Relaxed point defects in Mg2Sn3O8 (P63mc)

Each is one defect in a periodic cell, named by the atoms that it adds and removes. Nearby atoms may have rearranged, and its site needn't be the most stable one. Unless it was free, the lattice is the bulk crystal's, which may come from another functional.

One Mg vacancy (Mg11O48Sn18, charge -1, atomic moments summing to 0.8 μB), loosely relaxed in r2SCAN:
77
Lattice="-9.3676 -5.4084 0 0 -10.8168 0 -6.2451 0 9.3292" pbc="T T T"
Mg -6.245 -7.213 0.003
O -7.492 -13.697 0.328
O -3.15 -10.653 0.316
O -9.367 -10.463 0.327
O -1.87 -8.292 0.327
O -7.97 -8.17 0.315
O -4.553 -8.227 0.313
O -6.208 -5.244 0.312
O -4.802 -2.813 0.317
O -1.404 -2.758 0.316
O -6.237 -10.813 0.435
O -9.368 -5.417 0.434
O -3.127 -5.405 0.435
Sn -6.244 -12.603 1.484
Sn -7.788 -9.925 1.488
Sn -4.709 -9.934 1.521
Sn -1.542 -9.928 1.49
Sn -9.368 -7.179 1.52
Sn -3.127 -7.193 1.486
Sn -7.819 -4.512 1.477
Sn -4.656 -4.523 1.518
Sn -1.579 -4.513 1.484
O -9.364 -14.435 2.491
O -10.934 -11.716 2.486
O -7.793 -11.71 2.493
O -4.669 -11.744 2.472
O -6.258 -8.976 2.458
O -10.954 -6.311 2.476
O -7.766 -6.313 2.454
O -4.705 -6.338 2.461
O -3.108 -3.584 2.474
O -9.369 -8.988 2.641
O -3.143 -9.03 2.642
O -6.218 -3.62 2.641
Mg -9.361 -12.621 3.424
Mg -6.243 -7.208 3.526
Mg -3.122 -1.803 3.492
Mg -9.361 -9.004 4.672
Mg -3.133 -9.012 4.674
Mg -6.239 -3.615 4.671
O -10.755 -13.428 4.943
O -7.971 -13.417 4.944
O -9.374 -11.012 4.942
O -11.102 -8.016 4.97
O -7.646 -8.016 4.98
O -4.846 -8.019 4.98
O -12.486 -5.606 4.97
O -6.242 -5.594 4.981
O -4.513 -2.6 4.97
O -12.516 -10.824 5.101
O -6.238 -10.788 5.099
O -9.347 -5.427 5.1
Sn -10.955 -11.71 6.128
Sn -7.785 -11.697 6.127
Sn -9.361 -3.632 6.128
Sn -12.495 -9.041 6.157
Sn -6.245 -9.015 6.217
Sn -10.901 -6.298 6.157
Sn -7.808 -6.306 6.218
Sn -4.681 -6.308 6.219
Sn -4.706 -0.88 6.157
O -14.008 -15.319 7.129
O -12.463 -12.659 7.114
O -14.074 -9.878 7.127
O -10.9 -9.906 7.096
O -7.854 -9.916 7.112
O -9.387 -7.248 7.128
O -10.951 -4.483 7.096
O -7.785 -4.462 7.115
O -6.252 -1.83 7.097
O -9.366 -12.618 7.247
O -6.246 -7.21 7.232
O -12.489 -7.209 7.276
Mg -12.47 -14.427 8.164
Mg -9.383 -9.029 8.156
Mg -6.249 -3.583 8.156
Mg -9.366 -12.619 9.292

O in place of one Sn atom (Mg12O49Sn17, charge -5, atomic moments summing to 0.9 μB), loosely relaxed in r2SCAN:
78
Lattice="-9.3676 -5.4084 0 0 -10.8168 0 -6.2451 0 9.3292" pbc="T T T"
Mg -9.349 -12.645 0.046
Mg -3.062 -1.965 0.078
Mg -6.088 -7.185 0.168
O -7.644 -13.623 0.259
O -9.331 -10.641 0.295
O -4.454 -8.36 0.278
O -1.719 -8.231 0.326
O -6.238 -5.175 0.35
O -4.905 -2.83 0.334
O -1.193 -2.805 0.26
O -3.081 -10.725 0.404
O -7.846 -8.204 0.396
O -6.213 -10.807 0.454
O -9.372 -5.434 0.475
O -3.163 -5.407 0.514
Sn -6.26 -12.606 1.469
Sn -3.125 -7.234 1.505
Sn -7.83 -4.508 1.476
Sn -1.541 -4.499 1.455
Sn -4.668 -9.972 1.579
Sn -7.777 -9.94 1.558
Sn -1.536 -9.938 1.586
Sn -9.322 -7.211 1.561
Sn -4.648 -4.517 1.699
O -2.981 -3.207 2.037
O -4.938 -6.603 2.133
O -9.346 -14.327 2.378
O -7.879 -11.788 2.367
O -10.931 -11.706 2.439
O -4.704 -11.767 2.531
O -6.236 -9.072 2.546
O -7.771 -6.296 2.509
O -9.354 -9.038 2.617
O -3.114 -9.024 2.626
O -10.871 -6.301 2.556
O -6.393 -3.527 2.592
Mg -9.408 -12.593 3.63
Mg -6.27 -7.267 3.563
Mg -3.105 -1.795 3.551
O -4.453 -4.514 3.682
Mg -6.037 -3.716 4.615
O -10.589 -13.694 4.809
O -9.03 -11.039 4.821
O -4.901 -8.076 4.931
O -11.081 -7.955 4.918
O -12.494 -10.827 5.012
O -7.781 -2.723 5.035
O -7.687 -8.067 5.067
O -6.26 -5.707 5.078
O -12.469 -5.548 5.07
O -4.433 -2.529 5.127
O -6.172 -10.859 5.195
Mg -9.461 -9.212 5.205
O -9.303 -5.456 5.181
Mg -12.361 -14.269 5.289
Sn -7.817 -11.773 6.215
Sn -12.374 -9.132 6.16
Sn -6.233 -9.073 6.191
Sn -4.529 -6.358 6.152
Sn -10.877 -6.307 6.194
Sn -9.337 -3.571 6.189
Sn -7.795 -6.319 6.269
Sn -4.656 -0.901 6.298
O -12.582 -12.978 6.941
O -10.646 -9.672 6.899
O -10.959 -4.498 7.137
O -14.022 -15.323 7.22
O -13.99 -9.954 7.155
O -7.804 -9.912 7.178
O -9.345 -7.223 7.229
O -7.78 -4.548 7.245
O -6.188 -1.804 7.244
O -6.22 -7.263 7.344
O -9.118 -12.784 7.432
O -12.404 -7.208 7.388
Mg -6.189 -3.608 8.131
Mg -12.458 -14.44 8.222
Mg -9.345 -9.075 8.2
